Relaxed structures: P63/mmc Ru(10-10) on Ibam Ba2ZnBi2(110)

5 cells of Ru(10-10) on 1 of Ba2ZnBi2(110), with [2-423] along [001]; the film is strained by +3.5% and −4.0% in the plane and +0.5% along its normal. The learned potential PET-MAD placed the film on the substrate, for up to three pairs of terminations. DFT then relaxed up to 6 Å on each side of the interface, with the rest of the substrate held and the rest of the film rigid, and the same atoms of each slab alone.

The interface (Ba16Bi16Ru50Zn8), relaxed in r2SCAN+rVV10:
90
Lattice="7.094 0 0 -3.547 8.0675 0 0 0 50.4" pbc="T T F"
Ba 3.542 1.131 6.901
Bi -0.003 1.103 7.364
Ba -0.001 4.511 8.523
Bi 3.542 3.931 8.819
Zn 1.706 1.845 9.517
Zn 5.381 1.844 9.515
Bi -0.003 7.771 10.106
Ba 3.545 7.163 10.452
Bi -0.003 2.594 11.616
Ba 3.547 2.62 12.28
Ba 0 5.844 13.215
Bi 3.547 5.857 13.907
Ba 0 1.25 14.978
Bi 3.547 0.684 15.377
Zn -1.774 6.613 16.004
Zn 1.774 6.613 16.004
Bi 0 4.474 16.631
Ba 3.547 3.907 17.03
Bi 3.547 7.368 18.101
Ba 0 7.381 18.793
Ba 0 2.538 19.728
Bi 3.547 2.55 20.42
Ba 3.547 6.011 21.491
Bi 0 5.445 21.889
Zn 1.774 3.306 22.517
Zn 5.321 3.306 22.517
Bi 0 1.168 23.144
Ba 3.547 0.601 23.542
Bi 3.547 4.062 24.613
Ba 0 4.075 25.306
Ba 3.547 7.299 26.24
Bi -0.043 7.158 27.079
Bi 0.031 2.127 28.146
Ba 3.507 2.911 28.121
Zn 5.236 0.092 28.941
Zn -1.796 7.756 29.255
Ba 0.378 5.498 30.885
Bi 3.895 5.684 31.013
Bi 3.427 1.091 31.127
Ba -0.174 1.226 31.362
Ru 4.364 0.168 33.526
Ru -1.967 5.013 33.488
Ru 2.959 6.609 33.492
Ru 2.275 1.833 33.553
Ru 0.13 3.426 33.621
Ru 4.784 2.63 34.284
Ru 2.598 4.201 34.279
Ru 0.5 5.852 34.298
Ru -1.658 7.442 34.28
Ru -0.242 0.959 34.357
Ru 3.331 0.991 35.786
Ru 1.196 2.6 35.833
Ru -0.925 4.226 35.833
Ru 4.029 5.827 35.77
Ru 1.899 7.439 35.829
Ru 0.845 0.175 36.589
Ru 5.796 1.794 36.596
Ru 3.676 3.413 36.575
Ru 1.555 5.024 36.589
Ru -0.582 6.644 36.586
Ru 4.38 0.182 38.157
Ru 2.264 1.801 38.157
Ru 0.129 3.41 38.167
Ru -2.003 5.022 38.151
Ru 2.975 6.636 38.153
Ru -0.224 0.99 38.936
Ru 4.741 2.603 38.936
Ru 2.613 4.217 38.936
Ru 0.485 5.83 38.936
Ru -1.643 7.444 38.936
Ru 3.323 0.99 40.51
Ru 1.195 2.604 40.51
Ru -0.933 4.217 40.51
Ru 4.032 5.831 40.51
Ru 1.904 7.444 40.51
Ru 0.845 0.183 41.298
Ru 5.811 1.796 41.298
Ru 3.683 3.41 41.298
Ru 1.554 5.024 41.298
Ru -0.574 6.637 41.298
Ru 4.39 0.185 42.811
Ru 2.262 1.798 42.811
Ru 0.134 3.412 42.811
Ru -1.995 5.026 42.811
Ru 2.971 6.639 42.811
Ru -0.222 0.989 43.497
Ru 4.744 2.602 43.497
Ru 2.615 4.215 43.497
Ru 0.487 5.829 43.497
Ru -1.641 7.442 43.497

The strained slab of P63/mmc Ru(10-10) alone (Ru50), relaxed in r2SCAN+rVV10:
50
Lattice="7.094 0 0 -3.547 8.0675 0 0 0 23.04" pbc="T T F"
Ru 4.382 0.188 6.551
Ru 2.254 1.801 6.551
Ru 0.126 3.415 6.551
Ru -2.003 5.028 6.551
Ru 2.964 6.642 6.551
Ru -0.229 0.995 7.254
Ru 4.738 2.608 7.254
Ru 2.609 4.222 7.254
Ru 0.481 5.836 7.254
Ru -1.647 7.449 7.254
Ru 3.319 0.995 8.776
Ru 1.19 2.608 8.776
Ru -0.938 4.222 8.776
Ru 4.028 5.835 8.776
Ru 1.9 7.449 8.776
Ru 0.834 0.188 9.563
Ru 5.8 1.801 9.563
Ru 3.672 3.415 9.563
Ru 1.544 5.028 9.563
Ru -0.585 6.642 9.563
Ru 4.381 0.188 11.13
Ru 2.253 1.802 11.13
Ru 0.125 3.415 11.13
Ru -2.003 5.029 11.13
Ru 2.963 6.642 11.13
Ru -0.231 0.995 11.906
Ru 4.735 2.608 11.906
Ru 2.607 4.222 11.906
Ru 0.479 5.835 11.906
Ru -1.649 7.449 11.906
Ru 3.317 0.995 13.48
Ru 1.189 2.608 13.48
Ru -0.939 4.222 13.48
Ru 4.026 5.835 13.48
Ru 1.898 7.449 13.48
Ru 0.839 0.188 14.268
Ru 5.805 1.801 14.268
Ru 3.676 3.415 14.268
Ru 1.548 5.028 14.268
Ru -0.58 6.642 14.268
Ru 4.384 0.19 15.781
Ru 2.256 1.803 15.781
Ru 0.128 3.417 15.781
Ru -2.001 5.03 15.781
Ru 2.965 6.644 15.781
Ru -0.228 0.993 16.466
Ru 4.737 2.607 16.466
Ru 2.609 4.22 16.466
Ru 0.481 5.834 16.466
Ru -1.647 7.447 16.466
